Relaxed crystal structures

Na2Cd2TeO6 (C2/m), relaxed in r2SCAN+rVV10:
{"group": "C2/m", "cell": {"a": 5.766, "b": 9.524, "c": 5.73, "beta": 110.49}, "sites": [["Na", "4g", 0, 0.1763, 0], ["Cd", "4h", 0, 0.3389, 0.5], ["Te", "2c", 0, 0, 0.5], ["O", "4i", 0.2059, 0, 0.2948], ["O", "8j", 0.2088, 0.147, 0.7081]]}

TeO2 (P41212), relaxed in r2SCAN+rVV10:
{"group": "P4_12_12", "cell": {"a": 4.455, "c": 10.188}, "sites": [["Te", "4a", 0.1209, 0.1209, 0], ["O", "8b", 0.1286, 0.5011, 0.0822]]}

TeO2 (Fdd2), relaxed in r2SCAN+rVV10:
{"group": "Fdd2", "cell": {"a": 10.367, "b": 8.095, "c": 4.401}, "sites": [["Te", "8a", 0, 0, 0], ["O", "16b", 0.0612, 0.1509, 0.2936]]}

TeO2 (Pna21), relaxed in r2SCAN+rVV10:
{"group": "Pna2_1", "cell": {"a": 5.477, "b": 7.466, "c": 4.349}, "sites": [["Te", "4a", 0.2058, 0.8817, 0], ["O", "4a", 0.1726, 0.0543, 0.691], ["O", "4a", -0.0006, 0.7188, 0.7738]]}

TeO2 (I41/a), relaxed in r2SCAN+rVV10:
{"group": "I4_1/a", "origin": 2, "cell": {"a": 11.438, "c": 6.029}, "sites": [["Te", "16f", 0.0551, 0.9262, 0.1892], ["O", "16f", 0.0696, -0.0495, 0.8739], ["O", "16f", 0.1171, 0.0293, 0.4065]]}
